Relaxed structures from a DFT study of B on Si's site at the coherent twin boundary on (111) in SiC (F-43m)

They can include metastable forms and reference structures, such as a clean host or a free molecule. Learned potentials proposed many of the starting structures, and made any amorphous part.

A guest at one site (BC168Si167, charge -1), relaxed in r2SCAN:
336
Lattice="9.2414 -5.3355 0 0 10.671 0 0 0 35.2273" pbc="T T T"
Si 4.622 -2.668 0.007
Si 7.701 -2.667 0.007
Si 0 0.001 0.007
Si 3.08 0.001 0.007
Si 6.161 0.001 0.004
Si 1.54 2.668 0.007
Si 4.619 2.668 0.007
Si 7.701 2.669 0.007
Si 0 5.338 0.007
Si 3.08 5.336 0.004
Si 6.161 5.336 0.007
Si 1.54 8.004 0.007
C 4.624 -2.669 1.888
C 7.702 -2.667 1.887
C 0 0.001 1.886
C 3.08 0 1.887
C 6.161 0.001 1.884
C 1.539 2.668 1.887
C 4.617 2.666 1.888
C 7.701 2.669 1.887
C 0 5.34 1.888
C 3.08 5.336 1.884
C 6.161 5.335 1.887
C 1.541 8.005 1.887
Si 6.167 -3.56 2.53
Si 1.539 -0.888 2.527
Si 4.621 -0.89 2.521
Si 7.702 -0.888 2.521
Si 0 1.777 2.527
Si 3.075 1.776 2.53
Si 6.16 1.779 2.521
Si 1.54 4.448 2.521
Si 4.62 4.446 2.521
Si 7.703 4.448 2.527
Si 0 7.121 2.53
Si 3.082 7.115 2.521
C 6.172 -3.563 4.412
C 1.54 -0.888 4.401
C 4.623 -0.891 4.4
C 7.702 -0.886 4.4
C 0 1.778 4.401
C 3.069 1.773 4.412
C 6.158 1.778 4.4
C 1.539 4.45 4.4
C 4.619 4.445 4.4
C 7.702 4.447 4.401
C 0 7.128 4.412
C 3.083 7.114 4.4
Si 3.078 -1.777 5.032
Si 6.165 -1.782 5.034
Si 4.615 0.889 5.034
Si 7.703 0.896 5.034
Si 0 3.555 5.032
Si 3.076 3.553 5.034
Si 6.163 3.559 5.032
Si 1.538 6.231 5.034
Si 4.627 6.224 5.034
Si 7.722 -4.458 5.073
Si 1.519 0.878 5.073
Si 0 8.917 5.073
C 3.083 -1.78 6.91
C 6.173 -1.788 6.914
C 4.606 0.884 6.914
C 7.704 0.906 6.914
C 3.068 3.547 6.914
C 0 3.561 6.91
C 6.158 3.556 6.91
C 1.537 6.241 6.914
C 4.636 6.22 6.914
C 7.797 -4.501 6.95
C 1.445 0.835 6.95
C 0 9.004 6.95
Si 4.623 -2.669 7.538
Si 7.724 -2.708 7.537
B 0 0.001 7.537
Si 3.033 0.001 7.537
Si 6.161 0.001 7.539
Si 1.517 2.627 7.537
Si 4.618 2.667 7.538
Si 7.725 2.709 7.537
Si 0 5.339 7.538
Si 3.08 5.336 7.539
Si 6.208 5.336 7.537
Si 1.516 8.045 7.537
C 0 0.001 9.316
C 4.622 -2.668 9.432
C 7.704 -2.667 9.431
C 3.079 -0.002 9.431
C 6.161 0.001 9.432
C 1.537 2.669 9.431
C 4.619 2.667 9.432
C 7.7 2.67 9.431
C 0 5.338 9.432
C 3.08 5.336 9.432
C 6.162 5.334 9.431
C 1.542 8.006 9.431
Si 7.729 -4.462 10.011
Si 3.079 -1.777 10.047
Si 6.166 -1.781 10.046
Si 1.512 0.873 10.011
Si 4.615 0.887 10.046
Si 7.701 0.896 10.046
Si 0 3.556 10.047
Si 3.075 3.554 10.046
Si 6.162 3.558 10.047
Si 1.54 6.231 10.046
Si 4.626 6.222 10.046
Si 0 8.926 10.011
C 7.707 -4.449 11.924
C 3.081 -1.779 11.942
C 6.162 -1.778 11.94
C 1.534 0.886 11.924
C 4.62 0.889 11.94
C 7.701 0.891 11.94
C 0 3.558 11.942
C 3.079 3.557 11.94
C 6.16 3.557 11.942
C 1.541 6.227 11.94
C 4.622 6.224 11.94
C 0 8.9 11.924
Si 6.168 -3.561 12.552
Si 1.537 -0.887 12.553
Si 4.621 -0.89 12.561
Si 7.702 -0.888 12.561
Si 0 1.775 12.553
Si 3.073 1.775 12.552
Si 6.16 1.779 12.561
Si 1.539 4.448 12.561
Si 4.62 4.445 12.561
Si 7.704 4.449 12.553
Si 0 7.123 12.552
Si 3.082 7.115 12.561
C 6.163 -3.558 14.452
C 1.54 -0.889 14.453
C 4.621 -0.889 14.456
C 7.701 -0.888 14.456
C 0 1.778 14.453
C 3.078 1.778 14.452
C 6.16 1.779 14.456
C 1.54 4.447 14.456
C 4.62 4.446 14.456
C 7.702 4.447 14.453
C 0 7.117 14.452
C 3.081 7.114 14.456
Si 4.622 -2.668 15.076
Si 7.702 -2.668 15.076
Si 0 0 15.075
Si 3.079 0 15.076
Si 6.161 0 15.078
Si 1.539 2.668 15.076
Si 4.619 2.667 15.076
Si 7.701 2.669 15.076
Si 0 5.338 15.076
Si 3.08 5.336 15.078
Si 6.162 5.335 15.076
Si 1.54 8.005 15.076
C 4.622 -2.668 16.971
C 7.701 -2.667 16.971
C 0 0 16.971
C 3.08 0 16.971
C 6.161 0 16.973
C 1.54 2.668 16.971
C 4.62 2.668 16.971
C 7.701 2.668 16.971
C 0 5.337 16.971
C 3.08 5.336 16.973
C 6.161 5.336 16.971
C 1.54 8.004 16.971
Si 7.701 -4.446 17.595
Si 3.081 -1.778 17.595
Si 6.161 -1.778 17.596
Si 1.54 0.89 17.595
Si 4.62 0.889 17.596
Si 7.701 0.89 17.596
Si 0 3.558 17.595
Si 3.08 3.557 17.596
Si 6.161 3.557 17.595
Si 1.54 6.226 17.596
Si 4.621 6.225 17.596
Si 0 8.893 17.595
C 7.701 -4.446 19.489
C 3.081 -1.778 19.489
C 6.161 -1.778 19.489
C 1.54 0.89 19.489
C 4.62 0.89 19.489
C 7.701 0.89 19.489
C 0 3.558 19.489
C 3.08 3.557 19.489
C 6.161 3.557 19.489
C 1.54 6.225 19.489
C 4.621 6.225 19.489
C 0 8.893 19.489
Si 6.161 -3.557 20.114
Si 1.54 -0.889 20.114
Si 4.621 -0.889 20.114
Si 7.701 -0.889 20.114
Si 0 1.779 20.114
Si 3.08 1.779 20.114
Si 6.161 1.779 20.114
Si 1.54 4.447 20.114
Si 4.621 4.447 20.114
Si 7.701 4.447 20.114
Si 0 7.115 20.114
Si 3.08 7.114 20.114
C 6.161 -3.557 22.006
C 1.54 -0.889 22.006
C 4.621 -0.889 22.006
C 7.701 -0.889 22.006
C 0 1.779 22.006
C 3.08 1.779 22.006
C 6.161 1.779 22.006
C 1.54 4.447 22.006
C 4.621 4.447 22.006
C 7.701 4.447 22.006
C 0 7.114 22.006
C 3.08 7.114 22.006
Si 4.621 -2.667 22.633
Si 7.701 -2.667 22.633
Si 0 0 22.633
Si 3.08 0 22.633
Si 6.161 0 22.633
Si 1.54 2.668 22.633
Si 4.621 2.668 22.633
Si 7.701 2.668 22.633
Si 0 5.336 22.633
Si 3.08 5.336 22.633
Si 6.161 5.336 22.633
Si 1.54 8.004 22.633
C 4.621 -2.667 24.522
C 7.701 -2.667 24.522
C 0 0 24.522
C 3.08 0 24.522
C 6.161 0 24.522
C 1.54 2.668 24.522
C 4.621 2.668 24.522
C 7.701 2.668 24.522
C 0 5.336 24.522
C 3.08 5.336 24.522
C 6.161 5.336 24.522
C 1.54 8.004 24.522
Si 7.701 -4.446 25.156
Si 3.08 -1.778 25.156
Si 6.161 -1.778 25.156
Si 1.54 0.89 25.156
Si 4.621 0.89 25.156
Si 7.701 0.89 25.156
Si 0 3.557 25.156
Si 3.08 3.557 25.156
Si 6.161 3.557 25.156
Si 1.54 6.225 25.156
Si 4.621 6.225 25.156
Si 0 8.893 25.156
C 7.701 -4.446 27.049
C 3.08 -1.778 27.049
C 6.161 -1.778 27.049
C 1.54 0.89 27.049
C 4.621 0.89 27.049
C 7.701 0.89 27.049
C 0 3.558 27.049
C 3.08 3.557 27.049
C 6.161 3.557 27.049
C 1.54 6.225 27.049
C 4.621 6.225 27.049
C 0 8.893 27.049
Si 4.621 -2.667 27.678
Si 7.701 -2.667 27.678
Si 0 0 27.678
Si 3.08 0 27.678
Si 6.161 0 27.678
Si 1.54 2.668 27.678
Si 4.621 2.668 27.678
Si 7.701 2.668 27.678
Si 0 5.336 27.678
Si 3.08 5.336 27.678
Si 6.161 5.336 27.678
Si 1.54 8.004 27.678
C 4.621 -2.667 29.563
C 7.701 -2.667 29.564
C 0 0.001 29.564
C 3.08 0 29.564
C 6.161 0.001 29.564
C 1.54 2.668 29.564
C 4.621 2.668 29.563
C 7.701 2.668 29.564
C 0 5.336 29.563
C 3.08 5.336 29.564
C 6.161 5.336 29.564
C 1.54 8.004 29.564
Si 6.161 -3.556 30.196
Si 1.54 -0.889 30.197
Si 4.621 -0.889 30.197
Si 7.701 -0.889 30.197
Si 0 1.779 30.197
Si 3.08 1.779 30.196
Si 6.161 1.779 30.197
Si 1.54 4.447 30.197
Si 4.621 4.447 30.197
Si 7.701 4.447 30.197
Si 0 7.115 30.196
Si 3.081 7.115 30.197
C 6.161 -3.556 32.08
C 1.54 -0.889 32.081
C 4.621 -0.889 32.081
C 7.701 -0.889 32.081
C 0 1.779 32.081
C 3.08 1.779 32.08
C 6.161 1.779 32.081
C 1.54 4.447 32.081
C 4.621 4.447 32.081
C 7.701 4.447 32.081
C 0 7.115 32.08
C 3.081 7.115 32.081
Si 7.701 -4.446 32.715
Si 3.081 -1.778 32.716
Si 6.161 -1.778 32.715
Si 1.54 0.89 32.715
Si 4.621 0.89 32.715
Si 7.701 0.89 32.715
Si 0 3.558 32.716
Si 3.08 3.557 32.715
Si 6.161 3.557 32.716
Si 1.54 6.226 32.715
Si 4.621 6.225 32.715
Si 0 8.893 32.715
C 7.701 -4.446 34.597
C 3.081 -1.778 34.598
C 6.161 -1.778 34.597
C 1.54 0.89 34.597
C 4.62 0.89 34.597
C 7.701 0.89 34.597
C 0 3.559 34.598
C 3.08 3.557 34.597
C 6.16 3.557 34.598
C 1.54 6.226 34.597
C 4.621 6.225 34.597
C 0 8.893 34.597

A guest at one site (BC168Si167, charge -1), relaxed in r2SCAN:
336
Lattice="9.2414 -5.3355 0 0 10.671 0 0 0 35.2273" pbc="T T T"
Si 4.621 -2.667 0.003
Si 7.701 -2.667 0.002
Si 0 0.001 0.002
Si 3.081 0.001 0.002
Si 6.161 0.001 0.003
Si 1.54 2.668 0.002
Si 4.621 2.668 0.002
Si 7.701 2.668 0.003
Si 0 5.336 0.003
Si 3.081 5.336 0.003
Si 6.161 5.336 0.003
Si 1.54 8.004 0.002
C 4.621 -2.667 1.885
C 7.701 -2.667 1.884
C 0 0.001 1.884
C 3.081 0.001 1.884
C 6.161 0 1.885
C 1.54 2.668 1.884
C 4.621 2.668 1.884
C 7.701 2.668 1.885
C 0 5.336 1.885
C 3.08 5.336 1.885
C 6.161 5.336 1.885
C 1.54 8.004 1.884
Si 6.162 -3.557 2.521
Si 1.54 -0.889 2.52
Si 4.62 -0.888 2.521
Si 7.702 -0.889 2.521
Si 0 1.779 2.52
Si 3.081 1.779 2.52
Si 6.16 1.779 2.521
Si 1.54 4.446 2.521
Si 4.62 4.447 2.521
Si 7.702 4.447 2.521
Si 0 7.115 2.521
Si 3.081 7.115 2.521
C 6.163 -3.558 4.402
C 1.54 -0.888 4.398
C 4.62 -0.888 4.401
C 7.703 -0.889 4.402
C 0 1.779 4.398
C 3.08 1.779 4.398
C 6.159 1.778 4.402
C 1.54 4.447 4.401
C 4.619 4.446 4.402
C 7.701 4.447 4.401
C 0 7.117 4.402
C 3.081 7.117 4.402
Si 7.706 -4.447 5.041
Si 3.079 -1.773 5.041
Si 6.161 -1.778 5.036
Si 1.54 0.89 5.036
Si 4.616 0.889 5.041
Si 7.701 0.89 5.037
Si 0.003 3.554 5.041
Si 3.077 3.554 5.041
Si 6.161 3.558 5.036
Si 1.54 6.226 5.036
Si 4.621 6.225 5.037
Si 0.001 8.898 5.041
C 7.709 -4.447 6.92
C 3.077 -1.77 6.92
C 6.16 -1.777 6.914
C 1.54 0.89 6.9
C 4.613 0.889 6.92
C 7.701 0.89 6.916
C 0.005 3.551 6.92
C 3.075 3.551 6.92
C 6.162 3.558 6.914
C 1.54 6.224 6.914
C 4.621 6.225 6.916
C 0.003 8.901 6.92
Si 4.616 -2.662 7.552
Si 7.702 -2.668 7.553
Si 0.024 0.015 7.589
Si 3.056 0.015 7.589
Si 6.154 0.003 7.552
Si 1.54 2.64 7.589
Si 4.619 2.668 7.553
Si 7.706 2.673 7.552
Si 0.001 5.329 7.552
Si 3.079 5.329 7.552
Si 6.167 5.338 7.552
Si 1.54 8.005 7.553
C 4.609 -2.656 9.437
C 7.699 -2.666 9.438
C 6.145 0.005 9.437
C 4.623 2.67 9.438
C 7.713 2.68 9.437
C 0.004 5.32 9.437
C 3.076 5.32 9.437
C 6.176 5.34 9.437
C 1.54 8.001 9.438
C 0.099 0.058 9.476
C 2.981 0.058 9.476
C 1.54 2.554 9.476
Si 7.749 -4.449 10.055
Si 6.159 -1.777 10.057
Si 3.059 -1.735 10.055
B 1.54 0.89 10.07
Si 4.572 0.886 10.055
Si 7.701 0.89 10.055
Si 0.027 3.518 10.055
Si 3.053 3.518 10.055
Si 6.162 3.558 10.057
Si 1.54 6.224 10.057
Si 4.62 6.225 10.055
Si 0.021 8.936 10.055
C 1.54 0.89 11.83
C 7.702 -4.446 11.944
C 3.079 -1.777 11.944
C 6.16 -1.778 11.945
C 4.619 0.89 11.944
C 7.701 0.89 11.944
C 0 3.556 11.944
C 3.079 3.556 11.944
C 6.161 3.558 11.945
C 1.54 6.225 11.945
C 4.62 6.225 11.944
C 0.001 8.894 11.944
Si 1.54 -0.857 12.529
Si 0.028 1.763 12.529
Si 3.052 1.763 12.529
Si 6.165 -3.559 12.561
Si 4.617 -0.887 12.562
Si 7.705 -0.892 12.561
Si 6.156 1.777 12.561
Si 1.54 4.443 12.562
Si 4.616 4.443 12.561
Si 7.704 4.449 12.562
Si 0 7.119 12.561
Si 3.079 7.119 12.561
C 1.54 -0.882 14.442
C 0.006 1.775 14.442
C 3.074 1.775 14.442
C 6.161 -3.558 14.456
C 4.62 -0.889 14.458
C 7.702 -0.889 14.456
C 6.16 1.778 14.456
C 1.54 4.447 14.458
C 4.619 4.446 14.456
C 7.701 4.446 14.458
C -0.001 7.115 14.456
C 3.08 7.115 14.456
Si 4.621 -2.667 15.076
Si 7.707 -2.671 15.068
Si 0.003 0.002 15.071
Si 3.077 0.002 15.071
Si 6.161 -0.001 15.076
Si 1.54 2.664 15.071
Si 4.614 2.664 15.068
Si 7.7 2.668 15.076
Si 0 5.336 15.076
Si 3.079 5.336 15.076
Si 6.16 5.335 15.076
Si 1.54 8.011 15.068
C 4.621 -2.668 16.972
C 7.703 -2.669 16.968
C 0 0 16.969
C 3.08 0 16.969
C 6.161 0 16.972
C 1.54 2.667 16.969
C 4.618 2.667 16.968
C 7.7 2.668 16.972
C 0 5.336 16.972
C 3.08 5.336 16.972
C 6.16 5.335 16.972
C 1.54 8.006 16.968
Si 7.702 -4.447 17.592
Si 3.08 -1.777 17.592
Si 6.162 -1.779 17.592
Si 1.54 0.889 17.592
Si 4.619 0.889 17.592
Si 7.701 0.889 17.594
Si 0 3.557 17.592
Si 3.079 3.557 17.592
Si 6.159 3.556 17.592
Si 1.54 6.227 17.592
Si 4.62 6.225 17.594
Si 0 8.894 17.592
C 7.701 -4.446 19.487
C 3.08 -1.778 19.487
C 6.161 -1.779 19.487
C 1.54 0.889 19.487
C 4.62 0.889 19.487
C 7.701 0.889 19.488
C 0 3.557 19.487
C 3.08 3.557 19.487
C 6.16 3.557 19.487
C 1.54 6.226 19.487
C 4.62 6.225 19.488
C 0 8.893 19.487
Si 6.161 -3.557 20.111
Si 1.54 -0.889 20.111
Si 4.621 -0.889 20.11
Si 7.701 -0.889 20.111
Si 0 1.779 20.111
Si 3.08 1.779 20.111
Si 6.16 1.778 20.111
Si 1.54 4.447 20.11
Si 4.62 4.446 20.111
Si 7.7 4.446 20.11
Si 0 7.115 20.111
Si 3.08 7.115 20.111
C 6.161 -3.557 22.005
C 1.54 -0.889 22.004
C 4.62 -0.889 22.004
C 7.701 -0.889 22.005
C 0 1.779 22.005
C 3.08 1.779 22.004
C 6.16 1.779 22.005
C 1.54 4.447 22.004
C 4.62 4.446 22.005
C 7.701 4.446 22.004
C 0 7.114 22.005
C 3.08 7.114 22.005
Si 4.62 -2.668 22.629
Si 7.701 -2.668 22.63
Si 0 0 22.629
Si 3.08 0 22.629
Si 6.161 0 22.629
Si 1.54 2.668 22.629
Si 4.62 2.668 22.63
Si 7.701 2.668 22.629
Si 0 5.336 22.629
Si 3.08 5.336 22.629
Si 6.161 5.336 22.629
Si 1.54 8.003 22.63
C 4.62 -2.668 24.52
C 7.701 -2.668 24.52
C 0 0 24.52
C 3.08 0 24.52
C 6.161 0 24.52
C 1.54 2.668 24.52
C 4.62 2.668 24.52
C 7.701 2.668 24.52
C 0 5.336 24.52
C 3.08 5.336 24.52
C 6.161 5.336 24.52
C 1.54 8.003 24.52
Si 7.701 -4.446 25.152
Si 3.08 -1.778 25.152
Si 6.161 -1.778 25.152
Si 1.54 0.889 25.152
Si 4.62 0.889 25.152
Si 7.701 0.889 25.152
Si 0 3.557 25.152
Si 3.08 3.557 25.152
Si 6.161 3.557 25.152
Si 1.54 6.225 25.152
Si 4.62 6.225 25.152
Si 0 8.893 25.152
C 7.701 -4.446 27.047
C 3.08 -1.778 27.047
C 6.161 -1.778 27.047
C 1.54 0.889 27.047
C 4.621 0.889 27.047
C 7.701 0.889 27.047
C 0 3.557 27.047
C 3.08 3.557 27.047
C 6.161 3.557 27.047
C 1.54 6.225 27.047
C 4.621 6.225 27.047
C 0 8.893 27.047
Si 4.621 -2.667 27.674
Si 7.701 -2.667 27.674
Si 0 0 27.674
Si 3.08 0 27.674
Si 6.161 0 27.674
Si 1.54 2.668 27.674
Si 4.621 2.668 27.674
Si 7.701 2.668 27.674
Si 0 5.336 27.674
Si 3.08 5.336 27.674
Si 6.161 5.336 27.674
Si 1.54 8.004 27.674
C 4.621 -2.667 29.561
C 7.701 -2.667 29.561
C 0 0 29.561
C 3.08 0 29.561
C 6.161 0 29.561
C 1.54 2.668 29.561
C 4.621 2.668 29.561
C 7.701 2.668 29.561
C 0 5.336 29.561
C 3.08 5.336 29.561
C 6.161 5.336 29.561
C 1.54 8.004 29.561
Si 6.161 -3.557 30.193
Si 1.54 -0.889 30.193
Si 4.621 -0.889 30.193
Si 7.701 -0.889 30.193
Si 0 1.779 30.193
Si 3.081 1.779 30.193
Si 6.161 1.779 30.193
Si 1.54 4.447 30.193
Si 4.621 4.447 30.193
Si 7.701 4.447 30.193
Si 0 7.114 30.193
Si 3.081 7.114 30.193
C 6.161 -3.557 32.078
C 1.54 -0.889 32.078
C 4.621 -0.889 32.078
C 7.701 -0.889 32.078
C 0 1.779 32.078
C 3.081 1.779 32.078
C 6.161 1.779 32.078
C 1.54 4.447 32.078
C 4.621 4.447 32.078
C 7.701 4.447 32.078
C 0 7.114 32.078
C 3.081 7.114 32.078
Si 7.701 -4.446 32.711
Si 3.081 -1.778 32.711
Si 6.161 -1.778 32.711
Si 1.54 0.89 32.711
Si 4.621 0.89 32.711
Si 7.701 0.89 32.711
Si 0 3.558 32.711
Si 3.081 3.558 32.711
Si 6.161 3.558 32.711
Si 1.54 6.225 32.711
Si 4.621 6.225 32.711
Si 0 8.893 32.711
C 7.701 -4.446 34.595
C 3.081 -1.778 34.595
C 6.161 -1.778 34.595
C 1.54 0.89 34.595
C 4.621 0.89 34.595
C 7.701 0.89 34.595
C 0 3.558 34.595
C 3.081 3.558 34.595
C 6.161 3.558 34.595
C 1.54 6.225 34.595
C 4.621 6.225 34.595
C 0 8.893 34.595

A guest at one site (BC168Si167, charge -1), relaxed in r2SCAN:
336
Lattice="9.2414 -5.3355 0 0 10.671 0 0 0 35.2273" pbc="T T T"
Si 4.622 -2.667 0.006
Si 7.707 -2.67 0.014
Si 0.001 0.001 0.011
Si 3.079 0.001 0.011
Si 6.161 0 0.006
Si 1.54 2.667 0.011
Si 4.615 2.665 0.014
Si 7.7 2.668 0.006
Si 0 5.337 0.006
Si 3.08 5.337 0.006
Si 6.16 5.335 0.006
Si 1.54 8.01 0.014
C 4.623 -2.668 1.885
C 7.713 -2.674 1.897
C 0.001 0.001 1.885
C 3.08 0.001 1.885
C 6.163 -0.001 1.885
C 1.54 2.668 1.885
C 4.609 2.662 1.897
C 7.699 2.668 1.885
C 0.001 5.339 1.885
C 3.08 5.339 1.885
C 6.159 5.334 1.885
C 1.54 8.017 1.897
Si 6.167 -3.557 2.519
Si 4.618 -0.887 2.518
Si 7.705 -0.893 2.519
Si 6.155 1.778 2.519
Si 1.54 4.443 2.517
Si 4.617 4.442 2.519
Si 7.704 4.449 2.518
Si 0.002 7.12 2.519
Si 3.078 7.12 2.519
Si 1.54 -0.864 2.557
Si 0.021 1.767 2.557
Si 3.059 1.767 2.557
C 6.175 -3.561 4.399
C 4.622 -0.889 4.397
C 7.712 -0.899 4.399
C 1.54 -0.778 4.435
C 0.096 1.724 4.436
C 2.985 1.724 4.436
C 6.147 1.774 4.399
C 1.54 4.448 4.397
C 4.609 4.437 4.399
C 7.7 4.446 4.397
C 0.003 7.129 4.399
C 3.077 7.129 4.399
Si 7.749 -4.442 5.017
Si 6.162 -1.779 5.018
Si 3.054 -1.739 5.017
B 1.54 0.89 5.02
Si 4.573 0.893 5.017
Si 7.701 0.89 5.019
Si 0.021 3.515 5.017
Si 3.06 3.514 5.017
Si 6.16 3.557 5.018
Si 1.54 6.227 5.018
Si 4.621 6.225 5.019
Si 0.027 8.932 5.017
C 1.54 0.89 6.791
C 7.702 -4.446 6.906
C 3.08 -1.777 6.906
C 6.161 -1.778 6.906
C 4.62 0.889 6.906
C 7.701 0.89 6.907
C 0.001 3.557 6.906
C 3.079 3.557 6.906
C 6.161 3.557 6.906
C 1.54 6.225 6.906
C 4.621 6.225 6.907
C 0 8.894 6.906
Si 4.617 -2.664 7.528
Si 7.705 -2.669 7.527
Si 0.029 0.017 7.495
Si 3.052 0.017 7.495
Si 6.156 0.002 7.528
Si 1.54 2.635 7.495
Si 4.618 2.666 7.527
Si 7.705 2.672 7.528
Si 0.002 5.331 7.528
Si 3.079 5.331 7.528
Si 6.166 5.337 7.528
Si 1.54 8.008 7.527
C 4.62 -2.667 9.427
C 7.701 -2.667 9.427
C 0.006 0.004 9.413
C 3.075 0.004 9.413
C 6.16 0 9.427
C 1.54 2.661 9.413
C 4.622 2.669 9.427
C 7.702 2.669 9.427
C 0.001 5.335 9.427
C 3.08 5.335 9.427
C 6.162 5.336 9.427
C 1.54 8.003 9.427
Si 7.707 -4.447 10.038
Si 3.079 -1.773 10.038
Si 6.161 -1.778 10.045
Si 1.54 0.89 10.04
Si 4.615 0.888 10.038
Si 7.701 0.89 10.045
Si 0.004 3.553 10.038
Si 3.077 3.553 10.038
Si 6.161 3.557 10.045
Si 1.54 6.225 10.045
Si 4.621 6.225 10.045
Si 0.002 8.898 10.038
C 7.703 -4.447 11.937
C 3.081 -1.777 11.937
C 6.162 -1.778 11.94
C 1.541 0.89 11.938
C 4.62 0.889 11.937
C 7.702 0.89 11.94
C 0.002 3.556 11.937
C 3.08 3.556 11.937
C 6.161 3.557 11.94
C 1.541 6.225 11.94
C 4.621 6.225 11.94
C 0.001 8.894 11.937
Si 6.163 -3.557 12.56
Si 1.541 -0.888 12.56
Si 4.621 -0.889 12.56
Si 7.703 -0.89 12.56
Si 0.001 1.778 12.56
Si 3.08 1.778 12.56
Si 6.16 1.778 12.56
Si 1.541 4.446 12.56
Si 4.62 4.446 12.56
Si 7.702 4.447 12.56
Si 0 7.116 12.56
Si 3.081 7.116 12.56
C 6.162 -3.557 14.456
C 1.541 -0.889 14.456
C 4.621 -0.889 14.456
C 7.702 -0.889 14.456
C 0 1.779 14.456
C 3.081 1.779 14.456
C 6.161 1.778 14.456
C 1.541 4.447 14.456
C 4.621 4.446 14.456
C 7.702 4.447 14.456
C 0 7.115 14.456
C 3.081 7.115 14.456
Si 4.621 -2.667 15.079
Si 7.702 -2.668 15.079
Si 0 0 15.079
Si 3.081 0 15.079
Si 6.161 0 15.079
Si 1.541 2.668 15.079
Si 4.621 2.668 15.079
Si 7.701 2.668 15.079
Si 0.001 5.336 15.079
Si 3.081 5.336 15.079
Si 6.161 5.336 15.079
Si 1.541 8.004 15.079
C 4.621 -2.668 16.973
C 7.701 -2.668 16.973
C 0 0 16.973
C 3.081 0 16.973
C 6.161 0 16.973
C 1.54 2.668 16.973
C 4.621 2.668 16.973
C 7.701 2.668 16.973
C 0 5.336 16.973
C 3.081 5.336 16.973
C 6.161 5.336 16.973
C 1.54 8.004 16.973
Si 7.701 -4.446 17.598
Si 3.081 -1.778 17.598
Si 6.161 -1.778 17.598
Si 1.54 0.889 17.598
Si 4.621 0.889 17.598
Si 7.701 0.889 17.598
Si 0 3.557 17.598
Si 3.08 3.557 17.598
Si 6.161 3.557 17.598
Si 1.54 6.225 17.598
Si 4.621 6.225 17.598
Si 0 8.893 17.598
C 7.701 -4.446 19.49
C 3.08 -1.778 19.49
C 6.161 -1.778 19.49
C 1.54 0.89 19.49
C 4.621 0.89 19.49
C 7.701 0.89 19.49
C 0 3.557 19.49
C 3.08 3.557 19.49
C 6.161 3.557 19.49
C 1.54 6.225 19.49
C 4.62 6.225 19.49
C 0 8.893 19.49
Si 6.161 -3.557 20.117
Si 1.54 -0.889 20.117
Si 4.62 -0.889 20.117
Si 7.701 -0.889 20.117
Si 0 1.779 20.117
Si 3.08 1.779 20.117
Si 6.161 1.779 20.117
Si 1.54 4.447 20.117
Si 4.62 4.447 20.117
Si 7.701 4.447 20.117
Si 0 7.114 20.117
Si 3.08 7.114 20.117
C 6.161 -3.557 22.007
C 1.54 -0.889 22.007
C 4.62 -0.889 22.007
C 7.701 -0.889 22.007
C 0 1.779 22.007
C 3.08 1.779 22.007
C 6.161 1.779 22.007
C 1.54 4.447 22.007
C 4.62 4.447 22.007
C 7.701 4.447 22.007
C 0 7.114 22.007
C 3.08 7.114 22.007
Si 4.62 -2.667 22.636
Si 7.701 -2.667 22.636
Si 0 0 22.636
Si 3.08 0 22.636
Si 6.161 0 22.636
Si 1.54 2.668 22.636
Si 4.62 2.668 22.636
Si 7.701 2.668 22.636
Si 0 5.336 22.636
Si 3.08 5.336 22.636
Si 6.161 5.336 22.636
Si 1.54 8.004 22.636
C 4.62 -2.667 24.523
C 7.701 -2.667 24.523
C 0 0 24.523
C 3.08 0 24.523
C 6.161 0 24.523
C 1.54 2.668 24.523
C 4.62 2.668 24.523
C 7.701 2.668 24.523
C 0 5.336 24.523
C 3.08 5.336 24.523
C 6.161 5.336 24.523
C 1.54 8.004 24.523
Si 7.701 -4.446 25.159
Si 3.08 -1.778 25.159
Si 6.161 -1.778 25.158
Si 1.54 0.89 25.159
Si 4.62 0.89 25.159
Si 7.701 0.89 25.159
Si 0 3.557 25.159
Si 3.08 3.557 25.159
Si 6.161 3.557 25.158
Si 1.54 6.225 25.158
Si 4.62 6.225 25.159
Si 0 8.893 25.159
C 7.701 -4.446 27.05
C 3.08 -1.778 27.05
C 6.161 -1.778 27.05
C 4.62 0.89 27.05
C 7.701 0.89 27.05
C 0 3.557 27.05
C 3.08 3.557 27.05
C 6.161 3.557 27.05
C 1.54 6.225 27.05
C 4.62 6.225 27.05
C 0 8.893 27.05
C 1.54 0.89 27.05
Si 4.62 -2.667 27.681
Si 7.701 -2.667 27.681
Si 0 0 27.681
Si 3.08 0 27.681
Si 6.161 0 27.681
Si 1.54 2.668 27.681
Si 4.62 2.668 27.681
Si 7.701 2.668 27.681
Si 0 5.336 27.681
Si 3.08 5.336 27.681
Si 6.161 5.336 27.681
Si 1.54 8.004 27.681
C 4.621 -2.667 29.565
C 7.701 -2.667 29.564
C 0 0 29.565
C 3.08 0 29.565
C 6.161 0 29.565
C 1.54 2.669 29.565
C 4.62 2.668 29.564
C 7.701 2.668 29.565
C 0 5.336 29.565
C 3.08 5.336 29.565
C 6.161 5.336 29.565
C 1.54 8.004 29.564
Si 6.161 -3.556 30.199
Si 1.54 -0.889 30.2
Si 4.621 -0.889 30.2
Si 7.701 -0.889 30.199
Si 0 1.779 30.2
Si 3.08 1.779 30.2
Si 6.161 1.779 30.199
Si 1.54 4.447 30.2
Si 4.62 4.447 30.199
Si 7.701 4.447 30.2
Si 0 7.115 30.199
Si 3.08 7.115 30.199
C 6.161 -3.557 32.081
C 1.54 -0.889 32.082
C 4.621 -0.889 32.083
C 7.701 -0.889 32.081
C 0 1.779 32.082
C 3.08 1.779 32.082
C 6.16 1.779 32.081
C 1.54 4.448 32.083
C 4.62 4.447 32.081
C 7.7 4.446 32.083
C 0 7.115 32.081
C 3.08 7.115 32.081
Si 7.701 -4.446 32.718
Si 3.08 -1.778 32.718
Si 6.162 -1.779 32.719
Si 1.54 0.89 32.718
Si 4.62 0.89 32.718
Si 7.701 0.89 32.716
Si 0 3.557 32.718
Si 3.08 3.557 32.718
Si 6.159 3.557 32.719
Si 1.54 6.227 32.719
Si 4.621 6.225 32.716
Si 0 8.893 32.718
C 7.701 -4.447 34.598
C 3.081 -1.777 34.598
C 6.164 -1.78 34.6
C 1.54 0.89 34.597
C 4.62 0.889 34.598
C 7.701 0.89 34.596
C 0.001 3.558 34.598
C 3.079 3.558 34.598
C 6.157 3.556 34.6
C 1.54 6.229 34.6
C 4.621 6.225 34.596
C -0.001 8.894 34.598
